Relaxed surfaces of PbPTe3 (R-3)

Miller indices refer to the conventional cell with roughly a = 7.4 Å, c = 20.2 Å. A slab's termination, or an adsorbate's site, needn't be the most stable one. Unless it was free, the lattice is the bulk crystal's, which may come from another functional.

A (0001) slab (4 P, 4 Pb and 12 Te atoms), relaxed in r2SCAN+rVV10:
20
Lattice="7.4496 0 0 -3.7248 6.4515 0 0 0 25.2767" pbc="T T F"
Te -0.731 2.241 7.216
Te 2.149 4.698 7.216
Te -1.419 5.964 7.216
P 0 0 7.925
Pb 3.725 2.151 8.617
Pb 0 4.301 9.604
P 0 0 10.193
Te 5.165 0.456 10.977
Te 1.537 1.751 10.977
Te 4.472 4.245 10.977
Te 2.977 0.056 14.299
Te 5.913 2.55 14.299
Te 2.284 3.845 14.299
P 0 4.301 15.084
Pb 0 0 15.673
Pb 3.725 2.151 16.66
P 0 4.301 17.352
Te 0.731 2.06 18.06
Te -2.306 4.789 18.06
Te 1.575 6.054 18.06

A (10-17) slab (8 P, 8 Pb and 24 Te atoms), relaxed in r2SCAN+rVV10:
40
Lattice="7.4496 0 0 -3.7248 16.6185 0 0 0 27.5973" pbc="T T F"
Te 1.456 3.74 7.339
Te 4.908 4.713 7.985
P -0.118 4.914 8.743
Te 0.588 7.259 9.109
Pb 3.575 2.368 9.389
Te 5.266 9.473 10.099
Pb 3.62 6.646 10.318
Te 6.525 1.659 10.594
Te 1.367 10.611 10.584
P -0.128 3.914 10.767
P 3.672 10.803 11.432
Te 2.22 3.998 11.613
Te 4.413 13.143 11.635
Pb -0.065 8.135 12.136
Te 5.877 5.261 12.246
Te 1.589 15.229 12.687
Pb -0.075 12.414 12.931
Te -2.193 16.537 13.097
Te 2.917 7.568 13.347
P 3.67 9.903 13.517
P 0.055 16.576 14.081
Te 4.532 2.293 14.251
Te -1.532 9.942 14.5
Pb 3.8 14.066 14.666
Te 2.135 11.251 14.91
Te 1.572 4.601 15.351
Pb 0.065 1.727 15.461
Te 5.23 5.863 15.984
Te -0.688 13.336 15.962
P 0.053 15.677 16.165
P 0.128 5.948 16.831
Te 0.925 8.202 17.003
Te 2.358 15.869 17.013
Pb 3.829 3.215 17.28
Te 2.184 0.388 17.499
Pb 3.874 7.493 18.208
Te 6.861 2.602 18.488
P 0.118 4.947 18.855
Te 2.542 5.148 19.612
Te 5.994 6.121 20.258
